Relaxed surfaces of MgTi5Cr6Ge6 (Amm2)

Miller indices refer to the conventional cell with roughly a = 7.2 Å, b = 11.6 Å, c = 6.7 Å. A slab's termination, or an adsorbate's site, needn't be the most stable one. Unless it was free, the lattice is the bulk crystal's, which may come from another functional.

A (100) slab (12 Cr, 12 Ge, 2 Mg and 10 Ti atoms, net moment 24.8 μB), relaxed in r2SCAN with the first 18 atoms held:
36
Lattice="6.6445 0 0 3.3222 5.8036 0 0 0 27.3252" pbc="T T F"
Cr 4.972 0 10.904
Ge 3.315 1.95 10.948
Ge 6.638 3.854 10.948
Cr 7.458 1.471 11.041
Cr 4.136 4.333 11.041
Mg 2.742 0 12.789
Ge 6.538 0 12.789
Ti 5.257 2.376 12.789
Ti 8.579 3.427 12.789
Cr 7.458 1.471 14.536
Cr 4.136 4.333 14.536
Ge 3.315 1.95 14.629
Ge 6.638 3.854 14.629
Cr 4.972 0 14.673
Ge 0.089 0 16.382
Ti 2.746 0 16.382
Ti 5.299 2.357 16.382
Ti 1.977 3.446 16.382
Cr 4.903 0 7.436
Cr 7.516 1.525 7.352
Ge 3.332 1.936 7.436
Ge 6.654 3.867 7.436
Cr 4.194 4.279 7.352
Ge 0.065 0 9.154
Ti 2.724 0 9.243
Ti 5.304 2.346 9.226
Ti 1.982 3.458 9.226
Ge 3.317 1.922 18.125
Ge 6.639 3.881 18.125
Cr 5.036 0 18.185
Cr 7.434 1.465 18.254
Cr 4.112 4.338 18.254
Ti 5.34 2.281 19.745
Ti 2.018 3.522 19.745
Mg 2.732 0 19.922
Ge 0.006 0 20.163

A (101) slab (30 Cr, 30 Ge, 5 Mg and 25 Ti atoms, net moment 68.8 μB), relaxed in r2SCAN with the first 30 atoms held:
90
Lattice="9.7874 0 0 0 11.6071 0 0 0 25.7772" pbc="T T F"
Cr 5.029 0 10.976
Ge 7.604 5.804 10.966
Ge 2.578 0 11.109
Cr 0.264 5.804 11.095
Ge 3.93 3.854 12.229
Ge 3.93 7.753 12.229
Ge 8.888 1.95 12.288
Ge 8.888 9.657 12.288
Ti 6.219 2.376 12.464
Ti 1.296 3.446 12.495
Ti 1.296 8.161 12.495
Ti 6.219 9.231 12.464
Cr 8.263 4.333 12.828
Cr 8.263 7.274 12.828
Cr 3.441 1.471 12.894
Cr 3.441 10.136 12.894
Ti 0.774 0 13.06
Mg 5.67 5.804 13.057
Ge 5.349 0 13.405
Cr 2.773 5.804 13.415
Cr 7.796 0 13.534
Ge 0.322 5.804 13.548
Ge 1.675 1.95 14.668
Ge 6.633 3.854 14.727
Ge 6.633 7.753 14.727
Ge 1.675 9.657 14.668
Ti 8.828 2.357 14.934
Ti 3.963 3.427 14.904
Ti 3.963 8.18 14.904
Ti 8.828 9.25 14.934
Ge 8.584 3.795 7.325
Ge 8.584 7.812 7.325
Ge 3.741 1.929 7.375
Ge 3.741 9.678 7.375
Ti 1.077 2.461 7.797
Ti 5.966 3.332 7.791
Ti 5.966 8.275 7.791
Ti 1.077 9.146 7.797
Mg 0.545 5.804 8.02
Cr 8.035 1.492 8.12
Cr 3.18 4.249 8.121
Cr 3.18 7.358 8.121
Cr 8.035 10.115 8.12
Ge 0.218 0 8.181
Ti 5.341 0 8.293
Ge 5.051 5.804 8.263
Cr 7.479 5.804 8.499
Cr 2.649 0 8.616
Ge 6.229 1.921 9.883
Ge 1.401 3.886 9.907
Ge 1.401 7.721 9.907
Ge 6.229 9.686 9.883
Ti 3.589 2.328 10.112
Ti 8.523 3.428 10.068
Ti 8.523 8.179 10.068
Ti 3.589 9.279 10.112
Cr 0.727 1.454 10.293
Cr 5.649 4.364 10.325
Cr 5.649 7.243 10.325
Cr 0.727 10.153 10.293
Mg 7.998 0 10.617
Ti 3.168 5.804 10.554
Cr 6.011 1.45 15.335
Cr 6.011 10.157 15.335
Cr 1.169 4.327 15.384
Cr 1.169 7.28 15.384
Mg 3.468 0 15.528
Ti 8.33 5.804 15.504
Ge 3.119 5.804 15.81
Ge 7.932 0 15.909
Cr 0.597 0 15.957
Cr 5.595 5.804 16.054
Ti 1.612 2.255 17.246
Ge 9.175 3.806 17.211
Ge 9.175 7.801 17.211
Ti 1.612 9.352 17.246
Ti 6.509 3.48 17.288
Ti 6.509 8.127 17.288
Ge 4.355 1.968 17.363
Ge 4.355 9.639 17.363
Ti 6.01 0 17.71
Cr 3.686 4.323 17.695
Cr 3.686 7.284 17.695
Cr 8.545 1.463 17.768
Cr 8.545 10.144 17.768
Mg 1.127 5.804 17.885
Cr 7.905 5.804 18.212
Cr 3.112 0 18.385
Ge 0.645 0 18.548
Ge 5.483 5.804 18.625

A (231) slab (30 Cr, 30 Ge, 5 Mg and 25 Ti atoms, net moment 69.4 μB), relaxed in r2SCAN with the first 30 atoms held:
90
Lattice="9.8165 0 0 0.058 11.5331 0 0 0 25.791" pbc="T T F"
Ti 1.701 2.365 10.849
Ti 6.632 3.363 10.829
Mg 6.64 8.128 10.847
Ti 1.75 9.176 10.832
Ge 3.944 3.826 11.019
Ge 3.946 7.655 11.038
Ge 8.889 1.889 11.098
Ge 8.946 9.593 11.078
Ge 5.355 11.415 12.245
Cr 7.702 5.716 12.258
Ge 0.352 5.817 12.317
Cr 2.895 11.482 12.324
Ti 4.887 5.714 12.718
Ti 9.799 11.507 12.745
Cr 7.135 1.407 12.844
Cr 2.199 4.285 12.833
Cr 2.327 7.174 12.911
Cr 7.265 10.051 12.952
Mg 4.333 2.348 13.295
Ti 9.26 3.396 13.28
Ti 9.269 8.118 13.296
Ti 4.384 9.116 13.277
Ge 1.639 1.876 13.486
Ge 6.639 3.813 13.526
Ge 6.64 7.642 13.545
Ge 1.696 9.58 13.467
Ge 3.048 5.635 14.693
Cr 5.454 11.469 14.705
Ge 7.861 0.037 14.765
Cr 0.588 5.702 14.772
Ge 5.033 5.774 7.146
Ge 0.254 11.425 7.115
Cr 2.605 5.773 7.514
Cr 7.63 11.494 7.539
Cr 2.021 1.433 7.945
Cr 6.865 4.306 7.965
Cr 6.959 7.185 7.951
Ti 9.525 5.781 8.082
Cr 2.119 10.067 8.066
Ti 4.565 11.529 8.083
Mg 8.966 2.336 8.353
Ge 6.26 9.554 8.361
Ge 6.21 1.917 8.452
Ti 4.073 3.469 8.472
Ge 1.387 7.731 8.518
Ti 4.065 8.064 8.498
Ti 9.004 9.237 8.49
Ge 1.417 3.82 8.553
Cr 5.036 5.73 9.739
Cr 0.114 11.476 9.71
Ge 2.529 0.048 9.933
Ge 7.529 5.711 9.854
Ti 2.206 5.759 10.317
Cr 4.515 10.083 10.324
Ti 7.176 11.483 10.263
Cr 4.572 1.397 10.409
Cr 9.496 4.318 10.448
Cr 9.475 7.173 10.361
Ti 7.42 5.703 15.227
Ti 2.517 11.474 15.212
Cr 0.04 1.371 15.422
Cr 4.943 7.134 15.42
Cr 9.783 10.06 15.387
Cr 4.967 4.299 15.473
Ti 6.912 2.332 15.685
Ti 2.058 3.347 15.652
Mg 2.077 8.07 15.708
Ti 6.971 9.175 15.687
Ge 9.155 7.614 15.848
Ge 4.296 1.832 15.919
Ge 9.198 3.786 15.903
Ge 4.341 9.591 15.892
Cr 3.018 5.713 17.184
Cr 7.979 11.487 17.243
Ge 0.633 11.426 17.442
Ge 5.469 5.749 17.531
Ti 0.295 5.762 17.486
Ti 5.243 11.47 17.507
Cr 2.496 1.436 17.656
Cr 7.38 4.226 17.654
Cr 7.441 7.216 17.679
Cr 2.625 10.024 17.747
Ti 4.55 3.307 17.964
Ti 4.603 8.184 18
Ti 9.491 9.023 17.955
Mg 9.48 2.361 18.258
Ge 6.708 1.899 18.418
Ge 1.938 3.808 18.399
Ge 1.933 7.662 18.431
Ge 6.843 9.559 18.421

A (111) slab (18 Cr, 18 Ge, 3 Mg and 15 Ti atoms, net moment 41.5 μB), relaxed in r2SCAN with the first 18 atoms held:
54
Lattice="6.6872 0 0 3.301 9.214 0 0 0 27.4194" pbc="T T F"
Ge 3.346 5.372 11.848
Mg 8.626 7.724 11.856
Cr 0.872 0.464 12.214
Cr 7.518 5.044 12.186
Ti 2.714 2.8 12.251
Ge 6.643 2.754 12.309
Ge 3.348 0.241 12.64
Ti 5.314 7.098 12.637
Cr 5.007 4.257 13.384
Ti 5.323 1.311 14.107
Ge 3.346 8.242 14.151
Ge 6.74 5.663 14.425
Cr 7.559 3.343 14.524
Ti 2.752 5.62 14.479
Cr 7.518 7.983 14.544
Ge 3.348 2.975 14.834
Ti 2.009 0.657 14.922
Cr 5.007 6.984 15.572
Ge 6.712 9.076 7.294
Mg 2.019 2.172 7.386
Ge 3.205 6.438 7.547
Cr 4.223 8.723 7.71
Cr 4.211 4.238 7.91
Ti 6.02 6.48 7.916
Ge 6.68 3.868 8.057
Ti 5.256 1.555 8.29
Cr 8.286 7.855 8.809
Ti 1.941 4.985 9.551
Ge 3.318 2.655 9.694
Cr 4.168 6.853 9.905
Ti 2.737 0.026 10.031
Cr 7.485 2.347 10.021
Ge 3.332 9.208 9.955
Ge 6.666 6.622 10.383
Ti 5.342 4.278 10.453
Cr 5.009 1.377 11.069
Ge 6.754 1.74 16.311
Mg 5.367 4.14 16.359
Ti 9.387 8.408 16.731
Cr 4.219 1.534 16.82
Cr 7.507 6.149 16.786
Ge 6.586 8.454 16.751
Ge 3.32 5.829 17.051
Ti 2.027 3.422 17.207
Cr 1.688 0.679 18.019
Ti 5.226 6.909 18.439
Ti 6.081 1.924 18.773
Ge 6.61 4.697 18.847
Cr 4.126 4.281 18.948
Cr 7.614 8.743 18.952
Ti 8.717 6.279 19.199
Ge 3.508 1.879 19.268
Ge 3.394 8.538 19.426
Cr 1.609 3.273 19.954

A (120) slab (18 Cr, 18 Ge, 3 Mg and 15 Ti atoms, net moment 43.3 μB), relaxed in r2SCAN with the first 18 atoms held:
54
Lattice="6.6445 0 0 3.3222 9.2372 0 0 0 27.4851" pbc="T T F"
Cr 8.294 7.771 11.865
Ti 5.257 1.493 12.53
Ge 6.638 3.853 12.523
Ge 3.411 6.442 12.939
Ti 6.068 6.442 12.939
Cr 4.136 8.802 12.923
Cr 4.136 4.082 12.954
Ti 1.935 2.153 13.348
Ge 6.638 9.031 13.354
Cr 8.294 5.112 14.012
Ge 6.638 0.989 14.836
Ti 8.621 7.923 14.773
Cr 4.136 1.363 15.15
Ge 3.216 3.646 15.196
Mg 6.065 3.646 15.196
Cr 4.136 5.93 15.242
Ge 6.638 6.303 15.557
Ti 5.299 8.607 15.62
Cr 4.91 4.172 7.42
Ge 3.35 0.117 7.948
Ge 6.75 2.69 8.102
Ti 5.342 7.039 8.215
Cr 0.861 0.311 8.425
Cr 7.41 5.044 8.538
Ti 2.693 2.771 8.623
Ge 3.218 5.45 8.719
Ti 8.481 7.707 9.002
Cr 4.943 1.508 9.378
Ti 5.257 4.255 10.222
Ge 6.615 6.563 10.403
Cr 7.443 2.398 10.573
Cr 4.099 6.985 10.591
Mg 2.731 0.019 10.674
Ge 6.512 0.064 10.688
Ge 3.325 2.627 11.088
Ti 2.01 4.953 11.114
Cr 1.67 2.163 16.371
Ti 1.978 5.146 17.026
Ge 3.318 7.525 17.058
Ge 3.418 0.815 17.446
Ti 6.071 0.884 17.414
Cr 4.127 3.197 17.429
Cr 7.445 7.667 17.539
Ge 6.654 3.477 17.788
Ti 5.248 5.827 17.896
Cr 4.971 8.761 18.584
Ti 1.956 2.365 19.141
Ge 3.331 4.605 19.47
Cr 7.454 5.066 19.582
Cr 4.203 0.383 19.77
Mg 2.772 7.283 19.752
Ti 5.294 2.924 19.856
Ge 6.474 7.306 19.905
Ge 6.707 0.787 20.12

A (110) slab (24 Cr, 24 Ge, 4 Mg and 20 Ti atoms, net moment 52.4 μB), relaxed in r2SCAN:
72
Lattice="6.6445 0 0 0 13.6518 0 0 0 26.7711" pbc="T T F"
Cr 4.837 2.558 7.495
Ti 5.305 13.423 7.939
Ti 1.989 6.549 7.966
Cr 0.876 4.059 8.223
Cr 4.217 10.87 8.234
Ge 3.373 4.416 8.289
Ge 0.05 11.278 8.286
Ge 0.208 1.723 8.566
Ge 3.185 8.684 8.628
Mg 6.1 8.721 8.821
Ti 2.766 1.864 9.011
Ge 3.159 12.934 9.177
Ge 6.557 6.097 9.364
Cr 4.05 6.494 9.58
Cr 0.754 13.229 9.648
Ti 5.312 3.838 10.071
Ti 1.935 10.639 10.079
Cr 4.991 0.987 10.233
Cr 1.661 7.711 10.404
Ti 1.986 4.866 10.69
Ti 5.245 11.683 10.68
Cr 0.82 2.226 10.997
Cr 4.114 9.085 10.957
Ge 3.337 2.63 11.392
Ge 6.617 9.389 11.392
Mg 2.738 0.004 11.83
Ge 6.565 0.085 11.9
Ti 6.073 6.816 11.89
Ge 3.421 6.936 11.93
Ge 6.642 4.222 12.36
Ge 3.297 11.015 12.393
Cr 0.793 11.51 12.476
Cr 4.147 4.68 12.577
Ti 5.262 2.03 13.124
Ti 1.94 8.852 13.109
Cr 1.655 5.931 13.318
Cr 4.977 12.655 13.453
Ti 1.94 2.905 13.647
Ti 5.262 9.734 13.662
Cr 0.825 0.255 14.194
Cr 4.115 7.076 14.295
Ge 3.32 0.713 14.411
Ge 6.619 7.571 14.378
Ge 0.099 11.65 14.841
Ge 3.243 4.849 14.871
Mg 6.06 4.931 14.941
Ti 2.751 11.77 14.881
Ge 0.015 2.304 15.379
Ge 3.295 9.197 15.379
Cr 4.142 2.709 15.774
Cr 0.791 9.502 15.814
Ti 5.308 0.068 16.081
Ti 1.923 6.904 16.091
Cr 4.983 10.876 16.368
Cr 1.668 3.948 16.538
Ti 1.989 1.096 16.7
Ti 5.257 7.947 16.692
Cr 4.077 5.357 17.123
Cr 0.728 12.092 17.191
Ge 3.235 12.489 17.407
Ge 6.481 5.652 17.594
Ti 6.088 3.071 17.76
Mg 2.777 9.865 17.95
Ge 6.507 9.903 18.143
Ge 3.53 3.212 18.205
Ge 0.051 0.518 18.482
Cr 4.198 0.875 18.548
Ge 3.372 7.308 18.485
Cr 0.895 7.716 18.537
Ti 1.982 5.163 18.832
Ti 5.311 12.037 18.805
Cr 1.515 2.376 19.276

A (010) slab (24 Cr, 24 Ge, 4 Mg and 20 Ti atoms, net moment 50.5 μB), relaxed in r2SCAN with the first 28 atoms held:
72
Lattice="6.6445 0 0 0 14.3729 0 0 0 26.3071" pbc="T T F"
Ge 3.216 0 11.683
Mg 6.065 0 11.683
Cr 1.65 1.884 11.683
Ge 3.411 3.593 11.683
Ti 6.068 3.593 11.683
Cr 1.65 5.302 11.683
Ge 3.216 7.186 11.683
Mg 6.065 7.186 11.683
Cr 1.65 9.071 11.683
Ge 3.411 10.78 11.683
Ti 6.068 10.78 11.683
Cr 1.65 12.489 11.683
Cr 4.136 1.748 13.154
Cr 4.136 5.439 13.154
Cr 4.136 8.934 13.154
Cr 4.136 12.625 13.154
Ge 6.638 1.84 13.633
Ge 6.638 5.346 13.633
Ge 6.638 9.027 13.633
Ge 6.638 12.533 13.633
Ti 1.977 3.593 14.04
Ti 1.977 10.78 14.04
Ti 1.935 0 14.059
Ti 1.935 7.186 14.059
Ti 5.257 0 15.11
Ti 5.299 3.593 15.129
Ti 5.257 7.186 15.11
Ti 5.299 10.78 15.129
Cr 0.849 1.572 7.318
Cr 0.849 12.801 7.318
Ge 3.41 1.781 7.736
Ge 3.41 12.592 7.736
Ge 3.399 5.376 7.858
Ge 3.399 8.996 7.858
Ti 5.264 0 8.392
Ti 5.158 3.582 8.442
Ti 5.158 10.791 8.442
Ti 5.16 7.186 8.463
Ti 2.037 7.186 9.237
Ti 1.99 0 9.287
Ti 2.059 3.607 9.315
Ti 2.059 10.766 9.315
Ge 0.075 5.355 9.609
Ge 0.075 9.018 9.609
Ge 0.019 1.862 9.725
Ge 0.019 12.511 9.725
Cr 4.137 1.754 10.228
Cr 4.137 12.619 10.228
Cr 4.208 5.447 10.273
Cr 4.208 8.926 10.273
Ge 3.296 1.772 15.504
Ge 3.294 5.375 15.524
Ge 3.294 8.998 15.524
Ge 3.296 12.601 15.504
Cr 0.814 1.84 16.082
Cr 0.814 12.533 16.082
Cr 0.724 5.276 16.235
Cr 0.724 9.097 16.235
Ti 2.753 3.555 17.269
Ti 2.753 10.818 17.269
Cr 5.073 4.971 17.43
Cr 5.073 9.402 17.43
Mg 2.678 0 17.501
Ge 6.42 0 17.511
Cr 4.922 1.969 17.457
Cr 4.922 12.404 17.457
Mg 3.18 7.186 17.579
Ge 6.237 7.186 17.606
Ge 0.242 3.29 18.058
Ge 0.242 11.083 18.058
Cr 1.181 5.509 18.744
Cr 1.181 8.864 18.744

A (211) slab (24 Cr, 24 Ge, 4 Mg and 20 Ti atoms, net moment 53.4 μB), relaxed in r2SCAN with the first 28 atoms held:
72
Lattice="6.6872 0 0 -0.0852 13.5888 0 0 0 26.6885" pbc="T T F"
Cr 0.787 9.493 11.172
Cr 4.173 2.75 11.256
Ge 6.649 2.301 11.426
Ge 3.263 9.142 11.501
Ge 3.354 4.972 11.93
Ti 6.053 4.914 11.966
Ge 6.558 11.623 12.02
Ti 2.629 11.686 11.981
Ge 3.346 0.657 12.451
Ge -0.04 7.497 12.525
Cr 0.831 0.235 12.662
Cr 4.132 7.123 12.811
Mg 1.939 2.874 13.238
Ti 5.238 9.666 13.239
Cr 1.62 5.839 13.449
Cr 4.921 12.685 13.532
Ti 5.314 2.024 13.767
Ti 1.924 8.779 13.792
Cr 4.173 4.599 14.222
Cr 0.787 11.445 14.305
Ge 3.263 10.996 14.476
Ge 6.649 4.247 14.55
Ti 2.752 0.02 15.016
Ge 0.053 0.078 14.98
Ti 6.015 6.792 15.03
Ge 3.257 6.729 15.069
Ge -0.04 9.351 15.501
Ge 3.346 2.603 15.575
Cr 4.82 9.051 7.539
Cr 1.56 2.153 7.588
Ti 5.17 11.819 8.022
Ti 1.909 4.953 8.056
Cr 4.188 0.758 8.216
Ge 3.284 7.206 8.259
Cr 0.829 7.625 8.29
Ge 6.65 0.423 8.386
Ge 0.118 9.944 8.675
Ge 3.502 3.028 8.799
Ti 6.121 3.01 9.043
Ti 2.702 9.817 9.071
Ge 6.546 5.567 9.414
Ge 3.13 12.391 9.456
Cr 4.092 5.231 9.638
Cr 0.686 12.059 9.753
Ti 1.959 1.051 10.2
Mg 5.236 7.825 10.194
Cr 1.654 3.956 10.374
Cr 4.931 10.755 10.363
Ti 1.925 6.895 10.749
Ti 5.302 0.058 10.77
Cr 4.127 8.918 15.769
Cr 0.829 2.209 15.872
Ti 1.907 4.778 16.246
Mg 5.202 11.628 16.281
Cr 5.007 0.935 16.533
Cr 1.602 7.762 16.559
Ti 5.304 3.864 16.814
Ti 1.911 10.642 16.792
Cr 0.711 13.292 17.296
Cr 4.14 6.502 17.362
Ge 6.589 6.121 17.592
Ge 3.131 12.944 17.727
Ti 2.67 1.903 17.916
Ti 5.995 8.727 17.887
Ge 6.647 1.89 18.205
Ge 3.282 8.719 18.165
Ge 3.418 4.352 18.58
Ge 0.025 11.185 18.589
Cr 0.919 4.069 18.733
Cr 4.2 10.897 18.844
Ti 5.345 13.362 18.922
Mg 2.026 6.598 19.157

A (011) slab (12 Cr, 12 Ge, 2 Mg and 10 Ti atoms, net moment 31 μB), relaxed in r2SCAN with the first 12 atoms held:
36
Lattice="6.6872 0 0 0 7.1864 0 0 0 25.2345" pbc="T T F"
Cr 4.173 1.748 11.172
Cr 4.173 5.439 11.172
Ge 6.649 1.84 11.643
Ge 6.649 5.346 11.643
Mg 1.939 0 12.115
Ti 1.937 3.593 12.118
Ti 5.314 0 13.116
Ti 5.31 3.593 13.163
Ge 3.346 1.84 13.581
Ge 3.346 5.346 13.581
Cr 0.831 1.884 14.05
Cr 0.831 5.302 14.05
Ti 1.61 0 7.648
Ge 6.51 1.812 7.703
Ti 1.658 3.593 7.71
Ge 6.51 5.374 7.703
Cr 4.018 1.859 8.162
Cr 4.018 5.327 8.162
Ge 3.364 0 9.65
Ti 6.097 0 9.705
Cr 1.58 1.763 9.666
Ti 6.083 3.593 9.718
Cr 1.58 5.424 9.666
Ge 3.305 3.593 9.812
Ge 0.042 0 15.433
Ti 2.769 0 15.467
Cr 4.978 1.768 15.502
Ti 2.802 3.593 15.515
Cr 4.978 5.419 15.502
Ge 6.671 3.593 15.575
Cr 0.787 1.766 17.043
Cr 0.787 5.421 17.043
Ge 3.258 1.76 17.488
Ge 3.258 5.426 17.488
Ti 4.964 3.593 17.609
Mg 5.212 0 17.848

A (102) slab (24 Cr, 24 Ge, 4 Mg and 20 Ti atoms, net moment 56.4 μB), relaxed in r2SCAN with the first 28 atoms held:
72
Lattice="9.8165 0 0 -2.9543 9.3614 0 0 0 26.4811" pbc="T T F"
Ti 0.996 6.466 11.064
Cr 4.69 1.934 11.551
Cr 6.429 4.307 11.551
Ge 7.156 1.95 11.668
Ti 1.875 1.572 11.835
Ti 5.927 7.101 11.835
Ge 0.933 4.094 12.316
Ge 3.239 7.239 12.316
Cr -1.009 7.935 12.367
Mg 3.627 4.537 12.568
Ge -2.918 9.335 12.998
Cr -0.685 2.326 13.1
Cr 4.438 9.315 13.1
Ti -1.262 5.198 13.381
Ti 1.525 9 13.381
Cr 1.493 6.101 13.801
Ge 3.628 2.119 13.861
Ge 5.933 5.264 13.861
Ti 6.257 2.61 14.08
Cr 1.874 0.45 14.567
Cr 6.997 7.439 14.567
Ge -0.354 7.455 14.683
Ti 1.371 3.244 14.851
Ti 4.181 7.077 14.851
Ge 6.194 0.237 15.332
Ge 8.5 3.383 15.332
Cr 4.252 4.079 15.383
Mg 8.888 0.68 15.584
Ti 0.877 3.437 7.596
Ti 3.848 7.49 7.596
Cr 3.951 4.3 7.717
Ge 5.824 0.594 7.77
Ge 8.048 3.629 7.77
Ge 1.929 5.781 8.076
Ti 8.359 1.069 8.291
Cr -0.474 5.614 8.66
Cr 1.366 8.124 8.66
Ti 3.611 1.6 8.999
Ti 6.423 5.437 8.999
Ge 0.925 1.626 9.324
Cr 6.383 2.517 9.326
Ge 5.59 7.99 9.324
Mg -1.558 8.338 9.493
Cr 1.965 3.916 9.925
Cr 3.719 6.309 9.925
Ge 4.476 3.915 10.089
Ti -0.806 3.455 10.411
Ti 3.325 9.09 10.411
Cr 9.006 0.594 10.834
Ge -1.636 5.978 10.885
Ge 0.669 9.123 10.885
Ge 2.332 5.486 15.992
Cr -0.128 5.444 16.117
Cr 1.632 7.845 16.117
Ti 4.025 1.373 16.354
Ti 6.764 5.11 16.354
Cr 6.729 2.263 16.899
Ge 1.433 1.371 17.022
Ge 5.986 7.582 17.022
Ti -1.186 8.065 17.09
Cr 2.262 3.635 17.621
Cr 4.077 6.11 17.621
Ti -0.586 3.205 17.791
Ge 4.778 3.693 17.802
Ti 3.629 8.955 17.791
Cr 9.425 0.287 18.374
Ge -1.365 5.756 18.362
Ge 0.963 8.931 18.362
Mg 1.227 6.296 18.537
Cr 5.127 1.609 19.094
Cr 6.871 3.988 19.094
Ge 7.607 1.62 19.347

A (031) slab (24 Cr, 24 Ge, 4 Mg and 20 Ti atoms, net moment 55.3 μB), relaxed in r2SCAN with the first 26 atoms held:
72
Lattice="7.1864 0 0 0 11.5333 0 0 0 27.2724" pbc="T T F"
Ge 1.84 3.846 11.538
Ge 5.346 3.846 11.538
Ge 0 11.441 11.502
Ge 3.593 0.077 11.6
Ge 1.84 7.675 11.565
Ge 5.346 7.675 11.565
Ti 0 5.739 12.147
Ti 3.593 5.765 12.184
Mg 0 2.37 12.935
Ti 3.593 2.373 12.937
Ti 0 9.138 12.91
Ti 3.593 9.184 12.915
Cr 1.748 11.496 13.235
Cr 5.439 11.496 13.235
Cr 1.748 7.185 14.037
Cr 5.439 7.185 14.037
Cr 1.884 4.296 14.057
Cr 5.302 4.296 14.057
Ge 0 5.65 14.845
Ge 1.84 1.884 14.908
Ge 5.346 1.884 14.908
Ge 3.593 5.819 14.943
Ge 1.84 9.588 14.882
Ge 5.346 9.588 14.882
Ti 0 11.481 15.49
Ti 3.593 11.507 15.528
Cr 1.905 7.357 7.301
Cr 5.281 7.357 7.301
Cr 1.87 4.235 7.355
Cr 5.317 4.235 7.355
Ge 0 5.796 7.862
Ge 2.025 9.745 8.088
Ge 5.161 9.745 8.088
Ge 1.782 1.865 8.162
Ge 5.405 1.865 8.162
Ge 3.593 5.782 8.287
Ti 0 11.506 8.837
Ti 3.593 0.112 8.965
Ti 0 3.386 9.545
Mg 0 8.244 9.518
Ti 3.593 3.372 9.603
Ti 3.593 8.146 9.646
Cr 1.612 5.752 9.868
Cr 5.574 5.752 9.868
Cr 1.73 1.448 10.675
Cr 5.457 1.448 10.675
Cr 1.893 10.091 10.682
Cr 5.293 10.091 10.682
Ti 0 3.358 16.277
Ti 3.593 3.426 16.252
Mg 0 8.086 16.286
Ti 3.593 8.107 16.279
Cr 1.731 5.711 16.562
Cr 5.455 5.711 16.562
Cr 1.871 1.441 17.391
Cr 5.316 1.441 17.391
Cr 1.796 10.016 17.431
Cr 5.391 10.016 17.431
Ge 0 0.022 18.19
Ge 1.805 3.832 18.285
Ge 5.381 3.832 18.285
Ge 3.593 11.479 18.261
Ge 1.836 7.587 18.355
Ge 5.351 7.587 18.355
Ti 0 5.737 18.531
Ti 3.593 5.703 18.47
Ti 0 9.142 19.32
Ti 3.593 2.339 19.392
Ti 3.593 9.155 19.41
Mg 0 2.333 19.647
Cr 1.787 11.432 19.999
Cr 5.4 11.432 19.999

A (001) slab (24 Cr, 24 Ge, 4 Mg and 20 Ti atoms, net moment 56.2 μB), relaxed in r2SCAN with the first 26 atoms held:
72
Lattice="7.1864 0 0 0 11.6071 0 0 0 27.153" pbc="T T F"
Mg 0 0 11.765
Ti 3.593 0 11.769
Ge 0 5.804 12.239
Ge 1.84 1.95 12.338
Ge 5.346 1.95 12.338
Ge 1.84 9.657 12.338
Ge 5.346 9.657 12.338
Ge 3.593 5.804 12.434
Cr 1.748 4.333 13.159
Cr 5.439 4.333 13.159
Cr 1.748 7.274 13.159
Cr 5.439 7.274 13.159
Cr 1.884 0 13.994
Cr 5.302 0 13.994
Ti 0 2.376 14.28
Ti 3.593 2.357 14.322
Ti 0 9.231 14.28
Ti 3.593 9.25 14.322
Mg 0 5.804 15.087
Ti 3.593 5.804 15.091
Ge 0 0 15.561
Ge 1.84 3.854 15.66
Ge 5.346 3.854 15.66
Ge 1.84 7.753 15.66
Ge 5.346 7.753 15.66
Ge 3.593 0 15.756
Cr 1.862 0 7.275
Cr 5.324 0 7.275
Ti 3.593 2.321 7.935
Ti 0 2.361 7.87
Ti 0 9.246 7.87
Ti 3.593 9.286 7.935
Mg 0 5.804 8.568
Ti 3.593 5.804 8.68
Ge 0 0 8.939
Ge 1.83 3.911 8.962
Ge 5.357 3.911 8.962
Ge 1.83 7.696 8.962
Ge 5.357 7.696 8.962
Ge 3.593 0 9.141
Cr 1.732 1.524 9.807
Cr 5.455 1.524 9.807
Cr 1.732 10.083 9.807
Cr 5.455 10.083 9.807
Cr 1.913 5.804 10.694
Cr 5.273 5.804 10.694
Ti 0 3.449 10.945
Ti 0 8.158 10.945
Ti 3.593 3.455 11.006
Ti 3.593 8.152 11.006
Cr 1.737 1.484 16.489
Cr 5.449 1.484 16.489
Cr 1.737 10.123 16.489
Cr 5.449 10.123 16.489
Cr 2.006 5.804 17.343
Cr 5.181 5.804 17.343
Ti 0 3.372 17.6
Ti 3.593 3.455 17.62
Ti 0 8.235 17.6
Ti 3.593 8.152 17.62
Mg 0 0 18.445
Ti 3.593 0 18.42
Ge 0 5.804 18.882
Ge 1.899 1.908 18.997
Ge 5.287 1.908 18.997
Ge 1.899 9.699 18.997
Ge 5.287 9.699 18.997
Ge 3.593 5.804 19.336
Cr 1.691 4.246 19.861
Cr 5.496 4.246 19.861
Cr 1.691 7.361 19.861
Cr 5.496 7.361 19.861
